Relaxed structures from a DFT study of MeSO3H adsorbed on Si(100)-(2×1), with one Cl on each dimer atom

They can include metastable forms and reference structures, such as a clean host or a free molecule. Learned potentials proposed many of the starting structures, and made any amorphous part.

A slab (CCl8H20O3SSi56), relaxed in r2SCAN+rVV10 with the first 32 atoms held:
89
Lattice="10.8715 0 0 0 10.8715 0 0 0 32" pbc="T T F"
H 0.805 0.805 5.004
H 6.24 0.804 5
H 1.913 1.913 5.004
H 7.35 1.914 5
H 3.523 3.523 5.004
H 8.958 3.522 5
H 4.63 4.63 5.004
H 10.068 4.632 5
H 0.804 6.24 5
H 6.241 6.241 5.004
H 7.348 7.348 5.004
H 1.914 7.35 5
H 3.522 8.958 5
H 8.959 8.959 5.004
H 4.632 10.068 5
H 10.066 10.066 5.004
Si 0 0 5.927
Si 5.436 0 5.927
Si 2.718 2.718 5.927
Si 8.154 2.718 5.927
Si 0 5.436 5.927
Si 5.436 5.436 5.927
Si 2.718 8.154 5.927
Si 8.154 8.154 5.927
Si 4.077 1.359 7.286
Si 9.513 1.359 7.286
Si 1.359 4.077 7.286
Si 6.795 4.077 7.286
Si 4.077 6.795 7.286
Si 9.513 6.795 7.286
Si 1.359 9.513 7.286
Si 6.795 9.513 7.286
Si 8.132 0.022 8.643
Si 5.458 2.696 8.642
Si 10.85 2.74 8.643
Si 8.175 5.415 8.643
Si 2.696 5.458 8.643
Si 0.022 8.132 8.642
Si 5.414 8.176 8.643
Si 2.74 10.849 8.642
Si 1.359 1.358 9.921
Si 4.078 4.077 9.922
Si 6.794 6.795 9.923
Si 9.512 9.511 9.922
Si 6.793 1.359 10.078
Si 9.512 4.077 10.076
Si 1.361 6.797 10.077
Si 4.078 9.513 10.078
Si 2.72 2.716 11.242
Si 5.436 5.436 11.246
Si 8.152 8.154 11.245
Si 0.001 10.869 11.241
Si 5.436 -0.001 11.477
Si 8.152 2.719 11.472
Si 10.87 5.439 11.471
Si 2.719 8.155 11.476
Si 9.576 1.291 12.716
Si 4.012 1.425 12.729
Si 1.427 4.015 12.716
Si 6.731 4.144 12.726
Si 4.146 6.731 12.728
Si 9.447 6.862 12.724
Si 6.861 9.447 12.729
Si 1.294 9.581 12.727
Si 2.211 0.509 13.941
Si 0.5 2.219 13.921
Si 4.936 3.222 13.942
Si 3.223 4.93 13.932
Si 7.655 5.938 13.943
Si 5.943 7.649 13.945
Si 10.368 8.66 13.937
Si 8.658 10.372 13.942
Cl 10.822 2.718 15.849
Cl 2.692 0.026 15.883
Cl 8.166 0.002 15.873
Cl 5.428 2.733 15.878
Cl 2.706 5.418 15.87
Cl 8.15 5.421 15.875
Cl 5.44 8.143 15.877
Cl 10.861 8.153 15.87
H 10.781 5.324 17.085
O 0.157 5.677 17.954
H 1.366 3.169 18.451
O 9.505 3.828 18.499
S 10.519 4.657 19.083
C 1.095 3.687 19.37
H 1.893 4.348 19.7
H 0.844 2.972 20.151
O 10.259 5.45 20.236

A slab (CCl8H20O3SSi56), relaxed in r2SCAN+rVV10 with the first 32 atoms held:
89
Lattice="10.8715 0 0 0 10.8715 0 0 0 32" pbc="T T F"
H 0.805 0.805 5.004
H 6.24 0.804 5
H 1.913 1.913 5.004
H 7.35 1.914 5
H 3.523 3.523 5.004
H 8.958 3.522 5
H 4.63 4.63 5.004
H 10.068 4.632 5
H 0.804 6.24 5
H 6.241 6.241 5.004
H 7.348 7.348 5.004
H 1.914 7.35 5
H 3.522 8.958 5
H 8.959 8.959 5.004
H 4.632 10.068 5
H 10.066 10.066 5.004
Si 0 0 5.927
Si 5.436 0 5.927
Si 2.718 2.718 5.927
Si 8.154 2.718 5.927
Si 0 5.436 5.927
Si 5.436 5.436 5.927
Si 2.718 8.154 5.927
Si 8.154 8.154 5.927
Si 4.077 1.359 7.286
Si 9.513 1.359 7.286
Si 1.359 4.077 7.286
Si 6.795 4.077 7.286
Si 4.077 6.795 7.286
Si 9.513 6.795 7.286
Si 1.359 9.513 7.286
Si 6.795 9.513 7.286
Si 8.133 0.021 8.643
Si 5.458 2.696 8.642
Si 10.851 2.739 8.642
Si 8.176 5.414 8.643
Si 2.695 5.458 8.642
Si 0.022 8.132 8.643
Si 5.414 8.177 8.641
Si 2.74 10.851 8.643
Si 1.359 1.359 9.924
Si 4.075 4.077 9.92
Si 6.796 6.798 9.92
Si 9.514 9.513 9.924
Si 6.795 1.359 10.076
Si 9.515 4.077 10.076
Si 1.359 6.795 10.078
Si 4.077 9.512 10.077
Si 0.001 0.001 11.247
Si 2.718 2.72 11.245
Si 5.434 5.439 11.237
Si 8.154 8.153 11.246
Si 8.158 2.716 11.47
Si 0.002 5.435 11.476
Si 2.716 8.155 11.475
Si 5.437 10.87 11.472
Si 9.579 1.293 12.729
Si 4.01 1.421 12.722
Si 1.425 4.011 12.729
Si 6.729 4.143 12.709
Si 4.141 6.729 12.722
Si 9.45 6.861 12.727
Si 6.864 9.451 12.725
Si 1.293 9.579 12.729
Si 2.215 0.505 13.941
Si 0.502 2.216 13.944
Si 4.938 3.219 13.923
Si 3.229 4.927 13.937
Si 7.644 5.939 13.925
Si 5.939 7.652 13.93
Si 10.368 8.657 13.943
Si 8.657 10.37 13.947
Cl 2.724 0.015 15.875
Cl 0.003 2.718 15.875
Cl 5.477 2.748 15.854
Cl 2.772 5.41 15.888
Cl 8.111 5.43 15.874
Cl 5.455 8.122 15.875
Cl 10.866 8.149 15.873
Cl 8.158 10.869 15.876
H 6.081 5.608 17.41
H 4.104 3.442 18.344
O 5.644 5.796 18.256
O 6.896 3.716 18.617
C 4.376 3.794 19.337
S 5.953 4.586 19.26
H 3.651 4.513 19.713
H 4.477 2.96 20.029
O 6.232 5.166 20.531

A slab (CCl8H20O3SSi56), relaxed in r2SCAN+rVV10 with the first 32 atoms held:
89
Lattice="10.8715 0 0 0 10.8715 0 0 0 32" pbc="T T F"
H 0.805 0.805 5.004
H 6.24 0.804 5
H 1.913 1.913 5.004
H 7.35 1.914 5
H 3.523 3.523 5.004
H 8.958 3.522 5
H 4.63 4.63 5.004
H 10.068 4.632 5
H 0.804 6.24 5
H 6.241 6.241 5.004
H 7.348 7.348 5.004
H 1.914 7.35 5
H 3.522 8.958 5
H 8.959 8.959 5.004
H 4.632 10.068 5
H 10.066 10.066 5.004
Si 0 0 5.927
Si 5.436 0 5.927
Si 2.718 2.718 5.927
Si 8.154 2.718 5.927
Si 0 5.436 5.927
Si 5.436 5.436 5.927
Si 2.718 8.154 5.927
Si 8.154 8.154 5.927
Si 4.077 1.359 7.286
Si 9.513 1.359 7.286
Si 1.359 4.077 7.286
Si 6.795 4.077 7.286
Si 4.077 6.795 7.286
Si 9.513 6.795 7.286
Si 1.359 9.513 7.286
Si 6.795 9.513 7.286
Si 8.132 0.022 8.643
Si 5.458 2.696 8.642
Si 10.85 2.74 8.643
Si 8.176 5.414 8.642
Si 2.696 5.457 8.643
Si 0.022 8.132 8.642
Si 5.414 8.176 8.642
Si 2.739 10.851 8.643
Si 1.359 1.361 9.924
Si 4.077 4.076 9.922
Si 6.795 6.794 9.92
Si 9.515 9.514 9.921
Si 6.795 1.361 10.077
Si 9.512 4.077 10.078
Si 1.357 6.793 10.077
Si 4.076 9.514 10.076
Si 0 0.002 11.245
Si 2.718 2.718 11.247
Si 5.438 5.434 11.242
Si 8.156 8.153 11.239
Si 5.434 0.003 11.471
Si 8.154 2.719 11.477
Si 10.87 5.434 11.477
Si 2.715 8.154 11.47
Si 9.578 1.293 12.729
Si 4.01 1.423 12.728
Si 1.423 4.009 12.73
Si 6.727 4.142 12.729
Si 4.139 6.727 12.716
Si 9.443 6.859 12.726
Si 6.862 9.449 12.714
Si 1.291 9.577 12.724
Si 2.215 0.497 13.941
Si 0.504 2.211 13.946
Si 4.931 3.22 13.943
Si 3.223 4.933 13.935
Si 7.643 5.944 13.941
Si 5.934 7.656 13.921
Si 10.362 8.658 13.934
Si 8.652 10.369 13.94
Cl 5.432 8.211 15.844
Cl 2.734 0.002 15.875
Cl 0.013 2.711 15.879
Cl 5.418 2.727 15.88
Cl 2.736 5.455 15.871
Cl 8.126 5.462 15.883
Cl 10.86 8.163 15.87
Cl 8.151 10.859 15.871
H 2.67 8.369 17.11
O 2.374 8.044 17.975
H 4.865 6.743 18.313
O 4.288 9.489 18.497
S 3.457 8.476 19.078
C 4.391 6.987 19.261
H 3.718 6.196 19.582
H 5.142 7.183 20.025
O 2.728 8.709 20.278

A slab (CCl8H20O3SSi56), relaxed in r2SCAN+rVV10 with the first 32 atoms held:
89
Lattice="10.8715 0 0 0 10.8715 0 0 0 32" pbc="T T F"
H 0.805 0.805 5.004
H 6.24 0.804 5
H 1.913 1.913 5.004
H 7.35 1.914 5
H 3.523 3.523 5.004
H 8.958 3.522 5
H 4.63 4.63 5.004
H 10.068 4.632 5
H 0.804 6.24 5
H 6.241 6.241 5.004
H 7.348 7.348 5.004
H 1.914 7.35 5
H 3.522 8.958 5
H 8.959 8.959 5.004
H 4.632 10.068 5
H 10.066 10.066 5.004
Si 0 0 5.927
Si 5.436 0 5.927
Si 2.718 2.718 5.927
Si 8.154 2.718 5.927
Si 0 5.436 5.927
Si 5.436 5.436 5.927
Si 2.718 8.154 5.927
Si 8.154 8.154 5.927
Si 4.077 1.359 7.286
Si 9.513 1.359 7.286
Si 1.359 4.077 7.286
Si 6.795 4.077 7.286
Si 4.077 6.795 7.286
Si 9.513 6.795 7.286
Si 1.359 9.513 7.286
Si 6.795 9.513 7.286
Si 8.132 0.022 8.643
Si 5.458 2.696 8.642
Si 10.85 2.74 8.643
Si 8.176 5.414 8.643
Si 2.696 5.457 8.643
Si 0.022 8.132 8.642
Si 5.414 8.176 8.643
Si 2.739 10.851 8.642
Si 1.359 1.359 9.923
Si 4.077 4.075 9.922
Si 6.796 6.795 9.921
Si 9.514 9.513 9.922
Si 6.795 1.36 10.077
Si 9.513 4.077 10.078
Si 1.358 6.795 10.077
Si 4.076 9.514 10.076
Si 0 0.001 11.245
Si 2.719 2.717 11.246
Si 5.438 5.434 11.242
Si 8.158 8.152 11.243
Si 5.434 0.003 11.473
Si 8.155 2.717 11.476
Si -0.001 5.436 11.475
Si 2.713 8.158 11.471
Si 9.579 1.293 12.728
Si 4.01 1.423 12.73
Si 1.422 4.009 12.724
Si 6.729 4.141 12.727
Si 4.137 6.728 12.715
Si 9.45 6.863 12.73
Si 6.865 9.452 12.717
Si 1.29 9.58 12.726
Si 2.215 0.5 13.946
Si 0.505 2.213 13.943
Si 4.931 3.222 13.939
Si 3.221 4.932 13.93
Si 7.65 5.94 13.938
Si 5.941 7.648 13.91
Si 8.66 10.365 13.941
Si 10.373 8.655 13.951
Cl 5.431 8.173 15.85
Cl 0.005 2.72 15.873
Cl 5.418 2.743 15.882
Cl 2.716 5.447 15.861
Cl 8.119 5.465 15.885
Cl 0.018 8.166 15.873
Cl 2.703 10.853 15.873
Cl 8.148 10.868 15.872
H 4.447 6.603 17.654
O 2.605 8.148 17.927
O 4.362 6.577 18.622
H 5.051 9.337 18.592
S 3.372 7.75 19.073
C 4.5 9.045 19.484
H 3.902 9.878 19.851
O 2.74 7.297 20.265
H 5.17 8.686 20.262
